Relaxed surfaces of GePt5Mn2 (Cmmm)

Miller indices refer to the conventional cell with roughly a = 8.1 Å, b = 7.4 Å, c = 4.0 Å. A slab's termination, or an adsorbate's site, needn't be the most stable one. Unless it was free, the lattice is the bulk crystal's, which may come from another functional.

A (221) slab (10 Ge, 20 Mn and 50 Pt atoms), relaxed in r2SCAN:
80
Lattice="10.8102 0 0 -4.9902 9.8314 0 0 0 23.5741" pbc="T T F"
Mn 4.041 0.755 7.072
Mn 1.546 5.671 7.072
Pt 6.738 0.916 7.315
Mn 9.435 1.197 7.308
Pt 0.025 3.447 7.306
Ge 5.488 3.56 7.259
Pt 8.035 3.589 7.255
Pt 4.243 5.832 7.315
Mn 6.94 6.112 7.308
Pt -2.47 8.363 7.306
Ge 2.993 8.476 7.259
Pt 5.54 8.505 7.255
Pt 1.348 1.002 7.395
Pt -1.147 5.918 7.395
Pt 2.94 3.348 7.478
Pt 0.445 8.263 7.478
Pt 5.053 2.087 9.353
Mn -1.429 4.236 9.415
Pt 2.558 7.003 9.353
Mn -3.924 9.152 9.415
Ge 2.512 1.927 9.499
Pt 7.906 1.982 9.542
Pt 1.271 4.439 9.54
Ge 0.017 6.843 9.499
Pt 5.41 6.897 9.542
Pt -1.224 9.355 9.54
Pt 6.655 4.454 9.568
Pt 4.16 9.369 9.568
Pt -0.065 1.888 9.722
Mn 3.959 4.624 9.655
Pt -2.56 6.804 9.722
Mn 1.464 9.54 9.655
Pt 2.146 0.587 11.635
Pt -0.349 5.502 11.635
Mn 6.437 2.746 11.658
Mn 3.942 7.662 11.658
Pt 4.99 0.485 11.787
Ge 10.395 0.485 11.787
Pt 3.743 2.942 11.787
Pt 9.148 2.942 11.787
Pt 2.495 5.4 11.787
Ge 7.9 5.4 11.787
Pt 1.248 7.858 11.787
Pt 6.653 7.858 11.787
Pt 7.835 0.382 11.939
Mn 1.048 3.138 11.916
Pt 5.34 5.298 11.939
Mn -1.447 8.054 11.916
Mn 3.526 1.261 13.919
Pt 7.55 3.997 13.852
Mn 1.031 6.176 13.919
Pt 5.055 8.913 13.852
Pt 0.83 1.431 14.006
Pt 6.214 1.446 14.034
Pt -0.42 3.903 14.032
Pt -1.665 6.347 14.006
Pt 3.719 6.361 14.034
Pt -2.915 8.819 14.032
Ge 4.973 3.958 14.075
Ge 2.478 8.873 14.075
Mn 8.914 1.649 14.159
Pt 2.432 3.798 14.221
Mn 6.419 6.564 14.159
Pt -0.063 8.713 14.221
Pt 4.545 2.537 16.096
Pt 2.05 7.453 16.096
Pt 6.137 4.883 16.179
Pt 3.642 9.798 16.179
Pt 3.243 0.053 16.259
Pt -0.55 2.295 16.32
Ge 1.997 2.324 16.315
Pt 7.46 2.438 16.268
Mn -1.95 4.688 16.266
Pt 0.747 4.969 16.259
Pt -3.045 7.211 16.32
Ge -0.498 7.24 16.315
Pt 4.965 7.354 16.268
Mn -4.445 9.604 16.266
Mn 5.94 0.214 16.503
Mn 3.445 5.129 16.503

A (100) slab (4 Ge, 8 Mn and 20 Pt atoms), relaxed in r2SCAN with the first 16 atoms held:
32
Lattice="3.9659 0 0 0 7.3447 0 0 0 28.8929" pbc="T T F"
Mn 1.983 3.672 11.251
Pt 0 1.836 11.475
Pt 0 5.509 11.475
Mn 1.983 0 11.698
Pt 0 0 13.53
Pt 1.983 2.064 13.53
Ge 0 3.672 13.53
Pt 1.983 5.281 13.53
Mn 1.983 0 15.363
Pt 0 1.836 15.586
Pt 0 5.509 15.586
Mn 1.983 3.672 15.809
Ge 0 0 17.642
Pt 1.983 1.608 17.642
Pt 0 3.672 17.642
Pt 1.983 5.736 17.642
Mn 1.983 0 6.847
Pt 0 1.593 7.517
Mn 1.983 3.672 7.494
Pt 0 5.752 7.517
Pt 0 3.672 9.317
Ge 0 0 9.489
Pt 1.983 1.636 9.475
Pt 1.983 5.708 9.475
Mn 1.983 3.672 19.465
Pt 0 1.819 19.673
Pt 0 5.526 19.673
Mn 1.983 0 20.003
Pt 0 0 21.703
Pt 1.983 2.147 21.654
Pt 1.983 5.197 21.654
Ge 0 3.672 21.893

A (110) slab (4 Ge, 8 Mn and 20 Pt atoms), relaxed in r2SCAN with the first 16 atoms held:
32
Lattice="3.9659 0 0 0 11.0253 0 0 0 24.0358" pbc="T T F"
Pt 0 1.827 9.879
Pt 0 4.583 9.879
Pt 0 7.339 9.879
Pt 0 10.096 9.879
Mn 1.983 0.46 11.1
Mn 1.983 5.973 11.1
Pt 1.983 3.201 11.418
Pt 1.983 8.714 11.418
Pt 0 1.517 12.618
Ge 0 4.273 12.618
Pt 0 7.029 12.618
Ge 0 9.786 12.618
Pt 1.983 5.344 13.817
Pt 1.983 10.857 13.817
Mn 1.983 2.573 14.136
Mn 1.983 8.086 14.136
Pt 0 2.304 7.217
Ge 0 4.815 7.24
Pt 0 7.816 7.217
Ge 0 10.328 7.24
Pt 1.983 0.424 8.27
Pt 1.983 5.937 8.27
Mn 1.983 3.208 8.593
Mn 1.983 8.721 8.593
Pt 0 3.998 15.381
Pt 0 9.511 15.381
Pt 0 1.204 15.455
Pt 0 6.716 15.455
Pt 1.983 2.627 16.636
Mn 1.983 5.357 16.599
Pt 1.983 8.14 16.636
Mn 1.983 10.869 16.599

A (111) slab (8 Ge, 16 Mn and 40 Pt atoms), relaxed in r2SCAN with the first 24 atoms held:
64
Lattice="8.3471 0 0 1.8843 8.9326 0 0 0 26.4136" pbc="T T F"
Pt 4.578 1.058 11.243
Pt 2.963 3.291 11.243
Pt 1.347 5.524 11.243
Pt 8.078 7.757 11.243
Pt 1.82 0.759 11.946
Pt 6.936 5.226 11.946
Mn 8.752 3.156 12.133
Mn 5.521 7.622 12.133
Ge 7.81 0.376 12.849
Pt 6.194 2.609 12.849
Ge 4.578 4.843 12.849
Pt 2.963 7.076 12.849
Mn 3.636 2.063 13.565
Mn 8.752 6.529 13.565
Pt 2.221 4.46 13.752
Pt 7.337 8.926 13.752
Pt 1.078 1.928 14.455
Pt 7.81 4.161 14.455
Pt 6.194 6.394 14.455
Pt 4.578 8.627 14.455
Pt 5.052 3.862 15.159
Pt 1.82 8.329 15.159
Mn 6.868 1.792 15.345
Mn 3.636 6.259 15.345
Mn 2.335 0.335 7.202
Mn 7.451 4.802 7.202
Pt 0.836 2.601 7.575
Pt 5.952 7.067 7.575
Pt 6.464 2.431 8.03
Pt 3.233 6.897 8.03
Pt 8.096 0.145 8.09
Pt 4.864 4.612 8.09
Pt 3.721 2.172 8.64
Pt 8.837 6.638 8.64
Mn 5.505 0.08 8.734
Mn 2.274 4.547 8.734
Ge 1.442 1.746 9.718
Pt 8.063 4.036 9.655
Ge 6.558 6.212 9.718
Pt 4.832 8.503 9.655
Mn 5.52 3.401 10.319
Mn 2.289 7.867 10.319
Pt 7.34 1.353 10.561
Pt 4.109 5.819 10.561
Ge 2.688 3.531 16.048
Ge 7.804 7.997 16.048
Pt 4.353 1.216 16.064
Pt 9.468 5.683 16.064
Mn 1.748 0.675 16.742
Mn 6.864 5.141 16.742
Pt 8.694 3.065 16.943
Pt 5.463 7.531 16.943
Pt 5.924 2.747 17.724
Pt 2.693 7.213 17.724
Pt 7.582 0.549 17.764
Pt 4.351 5.015 17.764
Pt 3.149 2.543 18.268
Pt 8.265 7.009 18.268
Mn 5.001 0.445 18.636
Mn 1.77 4.911 18.636
Pt 7.602 4.415 19.098
Pt 4.371 8.881 19.098
Ge 0.831 1.957 19.184
Ge 5.947 6.423 19.184

A (001) slab (6 Ge, 12 Mn and 30 Pt atoms), relaxed in r2SCAN with the first 16 atoms held:
48
Lattice="7.3447 0 0 0 8.2227 0 0 0 24.1949" pbc="T T F"
Ge 0 0 11.106
Pt 3.672 0 11.106
Pt 1.836 2.056 11.106
Pt 5.509 2.056 11.106
Pt 0 4.111 11.106
Ge 3.672 4.111 11.106
Pt 1.836 6.167 11.106
Pt 5.509 6.167 11.106
Pt 1.608 0 13.089
Pt 5.736 0 13.089
Mn 3.672 1.832 13.089
Mn 0 2.279 13.089
Pt 2.064 4.111 13.089
Pt 5.281 4.111 13.089
Mn 0 5.944 13.089
Mn 3.672 6.39 13.089
Ge 0 0 7.057
Ge 3.672 4.111 7.057
Pt 3.672 0 7.209
Pt 1.836 2.056 7.221
Pt 5.509 2.056 7.221
Pt 0 4.111 7.209
Pt 1.836 6.167 7.221
Pt 5.509 6.167 7.221
Pt 1.563 0 9.143
Pt 5.782 0 9.143
Mn 3.672 1.807 9.093
Mn 0 2.304 9.093
Pt 2.11 4.111 9.143
Pt 5.235 4.111 9.143
Mn 0 5.919 9.093
Mn 3.672 6.415 9.093
Ge 0 0 14.988
Ge 3.672 4.111 14.988
Pt 1.836 2.056 15.066
Pt 5.509 2.056 15.066
Pt 1.836 6.167 15.066
Pt 5.509 6.167 15.066
Pt 3.672 0 15.184
Pt 0 4.111 15.184
Pt 1.479 0 16.94
Pt 5.866 0 16.94
Pt 2.193 4.111 16.94
Pt 5.151 4.111 16.94
Mn 3.672 1.814 17.16
Mn 0 2.298 17.16
Mn 0 5.925 17.16
Mn 3.672 6.409 17.16

A (311) slab (10 Ge, 20 Mn and 50 Pt atoms), relaxed in r2SCAN with the first 28 atoms held:
80
Lattice="8.3471 0 0 -2.694 13.3122 0 0 0 25.0576" pbc="T T F"
Mn 0.942 5.044 10.737
Mn -0.405 11.7 10.737
Pt 5.589 1.938 10.845
Pt 4.242 8.595 10.845
Ge 3.231 1.167 11.451
Pt 6.731 4.495 11.451
Ge 1.884 7.823 11.451
Pt 5.384 11.151 11.451
Pt 0.874 0.396 12.057
Pt -0.473 7.052 12.057
Mn 4.174 3.947 12.165
Mn 2.827 10.603 12.165
Pt 1.616 3.123 12.529
Pt 5.116 6.451 12.529
Pt 0.269 9.779 12.529
Pt 3.769 13.107 12.529
Mn 7.405 2.299 12.892
Mn 6.058 8.955 12.892
Pt 2.357 5.85 13.001
Pt 1.01 12.506 13.001
Pt 4.847 1.751 13.607
Ge 0 5.079 13.607
Pt 3.5 8.407 13.607
Ge -1.347 11.735 13.607
Pt 5.99 4.308 14.212
Pt 4.643 10.964 14.212
Mn 2.289 1.203 14.321
Mn 0.942 7.859 14.321
Ge 8.287 0.131 7.376
Pt 3.701 3.468 7.431
Mn 1.037 2.842 7.835
Mn -0.405 9.427 7.892
Pt 4.637 6.006 7.969
Pt 3.361 12.536 8.023
Pt 6.769 1.97 8.206
Pt 5.372 8.605 8.247
Pt 1.902 5.308 8.252
Pt 0.568 11.871 8.309
Mn 4.179 1.086 8.359
Mn 2.786 7.806 8.428
Pt -2.158 11.354 8.633
Pt -0.711 4.742 8.722
Ge 3.871 10.405 9.1
Pt 1.642 0.602 9.194
Ge 5.348 3.878 9.205
Pt 0.34 7.257 9.253
Pt 1.535 9.778 9.84
Pt 2.822 3.099 9.966
Mn 6.137 6.696 9.953
Mn 7.425 0.04 10.071
Pt 0.036 2.532 10.366
Pt 3.467 5.926 10.433
Pt -1.307 9.201 10.362
Pt 2.089 12.585 10.429
Pt 8.132 0.31 14.618
Pt 6.786 6.973 14.633
Pt 3.185 3.701 14.675
Pt 1.847 10.37 14.708
Mn 4.153 6.219 14.994
Pt -0.941 9.788 15.09
Mn 2.754 12.862 15.09
Pt 0.319 3.131 15.241
Pt 0.215 12.324 15.798
Pt 1.584 5.616 15.864
Ge 4.922 9.12 15.898
Ge 6.333 2.422 15.959
Pt 3.995 1.531 16.317
Pt 2.653 8.191 16.421
Mn -0.973 5.123 16.609
Pt 1.326 1.009 16.752
Pt 4.806 4.296 16.804
Pt -0.013 7.605 16.792
Pt 3.512 10.951 16.83
Mn -2.206 11.799 16.76
Pt 6.949 0.294 17.015
Pt 5.526 6.973 17.115
Mn 2.274 3.397 17.192
Mn 0.866 10.135 17.194
Ge 3.274 6.115 17.699
Pt -1.729 9.448 17.672

A (130) slab (10 Ge, 20 Mn and 50 Pt atoms, net moment 0.2 μB), relaxed in r2SCAN with the first 28 atoms held:
80
Lattice="3.9659 0 0 0 25.7383 0 0 0 26.0122" pbc="T T F"
Pt 1.983 5.447 11.028
Pt 1.983 18.316 11.028
Mn 1.983 12.161 11.183
Mn 1.983 25.03 11.183
Pt 0 3.542 11.833
Ge 0 9.977 11.833
Pt 0 16.411 11.833
Ge 0 22.846 11.833
Mn 1.983 7.793 12.483
Mn 1.983 20.662 12.483
Pt 1.983 1.637 12.638
Pt 1.983 14.506 12.638
Pt 0 6.036 13.006
Pt 0 12.471 13.006
Pt 0 18.905 13.006
Pt 0 25.34 13.006
Pt 1.983 10.436 13.374
Pt 1.983 23.305 13.374
Mn 1.983 4.28 13.529
Mn 1.983 17.149 13.529
Ge 0 2.096 14.179
Pt 0 8.53 14.179
Ge 0 14.965 14.179
Pt 0 21.4 14.179
Mn 1.983 12.781 14.83
Mn 1.983 25.65 14.83
Pt 1.983 6.625 14.984
Pt 1.983 19.494 14.984
Ge 0 0.174 7.227
Pt 0 6.307 7.481
Mn 1.983 23.516 7.795
Mn 1.983 10.699 7.853
Pt 1.983 4.388 8.017
Pt 1.983 17.334 8.163
Pt 0 2.464 8.287
Pt 0 8.924 8.294
Pt 0 15.328 8.392
Pt 0 21.827 8.366
Pt 1.983 0.45 8.69
Mn 1.983 20.039 8.662
Mn 1.983 7.235 8.806
Pt 1.983 13.28 8.801
Pt 0 11.412 9.431
Pt 0 24.307 9.446
Ge 0 4.925 9.498
Ge 0 17.805 9.469
Mn 1.983 2.766 10.103
Mn 1.983 15.61 10.136
Pt 1.983 9.522 10.312
Pt 1.983 22.345 10.308
Pt 0 20.259 10.578
Pt 0 1.028 10.68
Pt 0 7.493 10.694
Pt 0 13.882 10.663
Pt 0 4.583 15.31
Pt 0 11.045 15.337
Pt 0 23.93 15.341
Pt 0 17.54 15.435
Pt 1.983 2.556 15.713
Pt 1.983 15.464 15.695
Mn 1.983 9.3 15.891
Mn 1.983 22.214 15.875
Ge 0 7.236 16.542
Ge 0 19.899 16.545
Pt 0 0.682 16.592
Pt 0 13.477 16.563
Mn 1.983 4.872 17.185
Pt 1.983 11.606 17.213
Pt 1.983 24.532 17.322
Mn 1.983 17.745 17.357
Pt 0 9.613 17.63
Pt 0 15.957 17.636
Pt 0 3.173 17.722
Pt 0 22.496 17.726
Pt 1.983 20.531 17.815
Pt 1.983 7.688 18.028
Mn 1.983 14.185 18.142
Mn 1.983 1.474 18.232
Pt 0 5.786 18.521
Ge 0 24.756 18.786

A (120) slab (8 Ge, 16 Mn and 40 Pt atoms, net moment 0.2 μB), relaxed in r2SCAN with the first 22 atoms held:
64
Lattice="3.9659 0 0 0 18.011 0 0 0 27.6015" pbc="T T F"
Pt 1.983 2.339 11.539
Mn 1.983 5.076 12.079
Pt 0 0.369 12.17
Pt 0 9.375 12.17
Mn 1.983 13.674 12.261
Pt 1.983 16.41 12.8
Ge 0 2.995 13.008
Pt 0 12.001 13.008
Pt 1.983 7.591 13.216
Pt 0 5.621 13.846
Mn 1.983 10.327 13.755
Pt 0 14.626 13.846
Mn 1.983 0.914 13.937
Pt 1.983 3.651 14.477
Ge 0 8.247 14.685
Pt 0 17.252 14.685
Pt 1.983 12.842 14.892
Mn 1.983 15.579 15.432
Pt 0 1.867 15.523
Pt 0 10.872 15.523
Mn 1.983 6.166 15.614
Pt 1.983 8.903 16.153
Pt 0 2.864 7.338
Mn 1.983 15.954 7.297
Pt 0 11.523 7.522
Pt 1.983 0.637 7.933
Ge 0 5.225 8.043
Pt 0 14.244 7.967
Pt 1.983 9.67 8.271
Mn 1.983 12.631 8.695
Pt 0 7.775 8.761
Pt 0 16.87 8.756
Mn 1.983 3.185 8.892
Pt 1.983 5.855 9.431
Pt 0 1.48 9.659
Ge 0 10.367 9.671
Pt 1.983 15.104 9.885
Mn 1.983 17.828 10.404
Pt 0 4.104 10.547
Mn 1.983 8.358 10.546
Pt 0 13.14 10.521
Pt 1.983 11.175 11.12
Pt 0 6.734 11.336
Ge 0 15.758 11.321
Pt 0 4.523 16.342
Ge 0 13.481 16.366
Pt 1.983 0.076 16.508
Mn 1.983 2.89 17.09
Pt 0 7.145 17.241
Mn 1.983 11.423 17.228
Pt 0 16.23 17.263
Pt 1.983 14.229 17.779
Ge 0 0.679 18.044
Pt 0 9.704 18.119
Pt 1.983 5.376 18.225
Pt 0 12.399 18.832
Pt 0 3.408 18.885
Mn 1.983 8.103 18.875
Pt 1.983 1.469 19.221
Mn 1.983 16.695 19.157
Ge 0 5.784 19.644
Pt 1.983 10.725 19.651
Pt 0 14.979 19.661
Mn 1.983 13.316 20.368

A (120) slab (8 Ge, 16 Mn and 40 Pt atoms, net moment 0.3 μB), relaxed in r2SCAN with the first 22 atoms held:
64
Lattice="3.9659 0 0 0 18.011 0 0 0 27.6925" pbc="T T F"
Pt 1.983 12.842 11.539
Mn 1.983 15.579 12.079
Pt 0 1.867 12.17
Pt 0 10.872 12.17
Mn 1.983 6.166 12.261
Pt 1.983 8.903 12.8
Pt 0 4.493 13.008
Ge 0 13.498 13.008
Pt 1.983 0.083 13.216
Mn 1.983 2.819 13.755
Pt 0 7.118 13.846
Pt 0 16.124 13.846
Mn 1.983 11.417 13.937
Pt 1.983 14.154 14.477
Ge 0 0.739 14.685
Pt 0 9.744 14.685
Pt 1.983 5.334 14.892
Mn 1.983 8.071 15.432
Pt 0 3.364 15.523
Pt 0 12.37 15.523
Mn 1.983 16.669 15.614
Pt 1.983 1.395 16.153
Mn 1.983 8.383 7.308
Pt 0 4.006 7.499
Pt 0 6.708 7.955
Pt 1.983 10.99 8.034
Ge 0 15.916 8.057
Pt 1.983 2.184 8.292
Mn 1.983 5.107 8.684
Pt 0 0.314 8.805
Pt 0 9.307 8.819
Mn 1.983 13.627 8.812
Pt 1.983 16.376 9.468
Pt 0 12.028 9.563
Ge 0 2.922 9.689
Pt 1.983 7.565 9.903
Pt 0 14.6 10.445
Pt 0 5.623 10.517
Mn 1.983 10.322 10.461
Mn 1.983 0.859 10.565
Pt 1.983 3.674 11.135
Ge 0 8.251 11.328
Pt 0 17.223 11.354
Ge 0 5.961 16.38
Pt 0 15.01 16.359
Pt 1.983 10.586 16.517
Mn 1.983 13.401 17.109
Pt 0 17.64 17.134
Mn 1.983 3.916 17.291
Pt 0 8.731 17.271
Pt 1.983 6.695 17.789
Pt 0 2.236 18.021
Ge 0 11.23 18.053
Pt 1.983 15.892 18.257
Mn 1.983 0.528 18.795
Pt 0 4.827 18.908
Pt 0 13.975 18.936
Mn 1.983 9.177 19.135
Pt 1.983 11.991 19.234
Pt 0 7.433 19.649
Ge 0 16.494 19.652
Pt 1.983 3.055 19.759
Pt 0 0.849 20.348
Mn 1.983 5.731 20.377

A (010) slab (4 Ge, 8 Mn and 20 Pt atoms, net moment 0.1 μB), relaxed in r2SCAN with the first 16 atoms held:
32
Lattice="3.9659 0 0 0 8.2227 0 0 0 27.3609" pbc="T T F"
Pt 1.983 0 10.812
Pt 0 2.056 11.04
Pt 0 6.167 11.04
Pt 1.983 4.111 11.268
Pt 0 0 12.876
Mn 1.983 1.832 12.876
Ge 0 4.111 12.876
Mn 1.983 6.39 12.876
Pt 1.983 4.111 14.485
Pt 0 2.056 14.712
Pt 0 6.167 14.712
Pt 1.983 0 14.94
Ge 0 0 16.549
Mn 1.983 2.279 16.549
Pt 0 4.111 16.549
Mn 1.983 5.944 16.549
Pt 1.983 4.111 7.346
Pt 0 2.012 7.474
Pt 0 6.21 7.474
Pt 1.983 0 7.583
Ge 0 0 9.088
Mn 1.983 2.255 9.179
Pt 0 4.111 9.235
Mn 1.983 5.968 9.179
Pt 1.983 0 18.128
Pt 0 2.099 18.432
Pt 0 6.123 18.432
Pt 1.983 4.111 18.63
Pt 0 0 20.162
Ge 0 4.111 20.174
Mn 1.983 1.758 20.251
Mn 1.983 6.465 20.251

A (130) slab (10 Ge, 20 Mn and 50 Pt atoms), relaxed in r2SCAN with the first 28 atoms held:
80
Lattice="3.9659 0 0 0 25.7383 0 0 0 25.3619" pbc="T T F"
Ge 0 4.988 11.183
Pt 0 11.423 11.183
Ge 0 17.857 11.183
Pt 0 24.292 11.183
Mn 1.983 2.804 11.833
Mn 1.983 15.673 11.833
Pt 1.983 9.518 11.987
Pt 1.983 22.387 11.987
Pt 0 1.048 12.356
Pt 0 7.483 12.356
Pt 0 13.917 12.356
Pt 0 20.352 12.356
Pt 1.983 5.447 12.724
Pt 1.983 18.316 12.724
Mn 1.983 12.161 12.879
Mn 1.983 25.03 12.879
Pt 0 3.542 13.529
Ge 0 9.977 13.529
Pt 0 16.411 13.529
Ge 0 22.846 13.529
Mn 1.983 7.793 14.179
Mn 1.983 20.662 14.179
Pt 1.983 1.637 14.334
Pt 1.983 14.506 14.334
Pt 0 6.036 14.702
Pt 0 12.471 14.702
Pt 0 18.905 14.702
Pt 0 25.34 14.702
Mn 1.983 5.749 7.222
Mn 1.983 18.618 7.222
Pt 1.983 12.362 7.519
Pt 1.983 25.231 7.519
Pt 0 3.974 7.736
Pt 0 16.844 7.736
Pt 0 10.359 7.75
Pt 0 23.228 7.75
Mn 1.983 2.191 8.009
Mn 1.983 15.061 8.009
Pt 1.983 8.323 8.151
Pt 1.983 21.192 8.151
Pt 0 6.458 8.798
Ge 0 12.83 8.826
Pt 0 19.328 8.798
Ge 0 25.699 8.826
Mn 1.983 10.635 9.493
Mn 1.983 23.504 9.493
Pt 1.983 4.47 9.672
Pt 1.983 17.339 9.672
Pt 0 2.381 9.927
Pt 0 15.25 9.927
Pt 0 8.9 10.022
Pt 0 21.769 10.022
Pt 1.983 0.449 10.421
Pt 1.983 13.318 10.421
Mn 1.983 7.151 10.519
Mn 1.983 20.021 10.519
Pt 1.983 10.433 15.072
Pt 1.983 23.302 15.072
Mn 1.983 4.321 15.268
Mn 1.983 17.19 15.268
Ge 0 2.164 15.867
Pt 0 8.545 15.938
Ge 0 15.034 15.867
Pt 0 21.415 15.938
Mn 1.983 12.732 16.566
Mn 1.983 25.601 16.566
Pt 1.983 6.649 16.673
Pt 1.983 19.519 16.673
Pt 0 4.631 17.09
Pt 0 11.033 17.095
Pt 0 17.5 17.09
Pt 0 23.902 17.095
Pt 1.983 2.711 17.354
Pt 1.983 15.58 17.354
Mn 1.983 9.334 17.589
Mn 1.983 22.203 17.589
Pt 0 0.792 17.89
Pt 0 13.661 17.89
Ge 0 6.932 18.134
Ge 0 19.801 18.134

A (311) slab (10 Ge, 20 Mn and 50 Pt atoms), relaxed in r2SCAN with the first 28 atoms held:
80
Lattice="8.3471 0 0 -2.694 13.3122 0 0 0 24.4519" pbc="T T F"
Pt 8.078 0.379 10.373
Pt 3.231 3.707 10.373
Pt 6.731 7.035 10.373
Pt 1.884 10.363 10.373
Mn 4.174 6.211 10.737
Mn 2.827 12.867 10.737
Pt 0.473 3.106 10.845
Pt -0.874 9.762 10.845
Ge 6.463 2.335 11.451
Pt 1.616 5.663 11.451
Ge 5.116 8.991 11.451
Pt 0.269 12.319 11.451
Pt 4.105 1.563 12.057
Pt 2.758 8.22 12.057
Mn -0.942 5.114 12.165
Mn -2.289 11.771 12.165
Pt 1.347 0.962 12.529
Pt 4.847 4.29 12.529
Pt 0 7.619 12.529
Pt 3.5 10.947 12.529
Mn 2.289 3.467 12.892
Mn 0.942 10.123 12.892
Pt 6.936 0.361 13.001
Pt 5.589 7.017 13.001
Pt -0.269 2.918 13.607
Ge 3.231 6.246 13.607
Pt -1.616 9.574 13.607
Ge 1.884 12.902 13.607
Ge 3.179 1.322 7.353
Pt 6.887 4.629 7.406
Ge 1.832 7.978 7.353
Pt 5.54 11.286 7.406
Mn 4.251 3.986 7.823
Mn 2.904 10.642 7.823
Pt 0.928 0.47 7.882
Pt -0.419 7.126 7.882
Pt 1.648 3.152 8.207
Pt 0.301 9.808 8.207
Pt 5.105 6.45 8.256
Pt 3.758 13.106 8.256
Mn 7.401 2.276 8.368
Mn 6.054 8.932 8.368
Pt 2.433 5.882 8.639
Pt 1.086 12.539 8.639
Pt 4.86 1.771 9.223
Ge 0.143 5.027 9.229
Pt 3.513 8.427 9.223
Ge -1.204 11.683 9.229
Mn 2.292 1.209 10.041
Pt 6.015 4.261 9.96
Mn 0.945 7.865 10.041
Pt 4.668 10.917 9.96
Pt 0.889 5.443 14.18
Pt -0.458 12.099 14.18
Mn 5.504 2.387 14.318
Mn 4.157 9.043 14.318
Pt 3.015 1.475 14.608
Pt 1.667 8.131 14.608
Pt 6.419 4.887 14.689
Pt 5.072 11.543 14.689
Mn 0.323 0.721 15.073
Mn -1.024 7.377 15.073
Pt 3.537 4.29 15.246
Pt 2.19 10.946 15.246
Pt 6.127 0.159 15.821
Pt 4.78 6.815 15.821
Ge 1.19 3.607 15.973
Ge -0.157 10.263 15.973
Pt 7.208 2.69 16.313
Pt 5.861 9.346 16.313
Mn 2.324 6.284 16.629
Mn 0.977 12.94 16.629
Pt 4.549 2.16 16.753
Pt -0.242 5.465 16.792
Pt 3.202 8.817 16.753
Pt -1.589 12.121 16.792
Pt 1.815 1.466 17.001
Pt 0.468 8.122 17.001
Mn 5.515 4.611 17.149
Mn 4.168 11.267 17.149
